Relaxed surfaces of KIrO2 (R-3m)

Miller indices refer to the conventional cell with roughly a = 3.3 Å, c = 16.6 Å. A slab's termination, or an adsorbate's site, needn't be the most stable one. Unless it was free, the lattice is the bulk crystal's, which may come from another functional.

A (0001) slab (3 Ir, 3 K and 6 O atoms), relaxed in r2SCAN with the first 4 atoms held:
12
Lattice="3.2752 0 0 -1.6376 2.8364 0 0 0 30.3109" pbc="T T F"
O 0 1.891 13.322
Ir 1.638 0.945 14.218
O 0 0 15.115
K 0 1.891 16.989
O 0 0 7.856
Ir 0 1.891 8.65
O 1.638 0.945 9.561
K 0 0 11.392
O 1.638 0.945 18.919
Ir 0 0 19.818
O 0 1.891 20.723
K 1.638 0.945 22.519

A (10-14) slab (7 Ir, 7 K and 14 O atoms), relaxed in r2SCAN:
28
Lattice="3.2752 0 0 0 6.7091 0 0 0 30.1679" pbc="T T F"
K 1.638 1.806 7.71
O 0 4.01 7.819
Ir 1.638 5.186 8.155
O 0 6.501 8.375
O 1.638 5.603 10.132
Ir 0 0.143 10.412
K 0 3.437 10.37
O 1.638 1.399 10.665
O 0 0.485 12.486
Ir 1.638 1.756 12.742
K 1.638 5.098 12.744
O 0 3.031 13.014
O 1.638 2.084 14.805
K 0 0 15.084
Ir 0 3.355 15.084
O 1.638 4.626 15.363
O 0 3.678 17.154
K 1.638 1.611 17.424
Ir 1.638 4.953 17.426
O 0 6.224 17.682
O 1.638 5.31 19.503
K 0 3.272 19.798
Ir 0 6.566 19.756
O 1.638 1.106 20.036
O 0 0.208 21.793
Ir 1.638 1.523 22.013
O 0 2.699 22.349
K 1.638 4.903 22.458

A (01-12) slab (6 Ir, 6 K and 12 O atoms), relaxed in r2SCAN:
24
Lattice="3.2752 0 0 0 5.8554 0 0 0 31.3508" pbc="T T F"
O 0 2.107 7.887
K 0 4.802 8.519
Ir 1.638 1.777 8.947
O 0 1.394 10.096
O 1.638 5.278 10.626
Ir 0 0.109 11.634
K 1.638 3.04 11.676
O 1.638 0.72 12.833
O 0 4.576 13.159
K 0 2.185 14.33
Ir 1.638 5.119 14.332
O 0 5.664 15.516
O 1.638 3.659 15.835
K 1.638 1.282 17.021
Ir 0 4.203 17.019
O 1.638 4.746 18.192
O 0 2.747 18.518
K 0 0.427 19.675
Ir 1.638 3.358 19.716
O 0 4.045 20.725
O 1.638 2.073 21.255
Ir 0 1.69 22.404
K 1.638 4.52 22.831
O 1.638 1.36 23.464
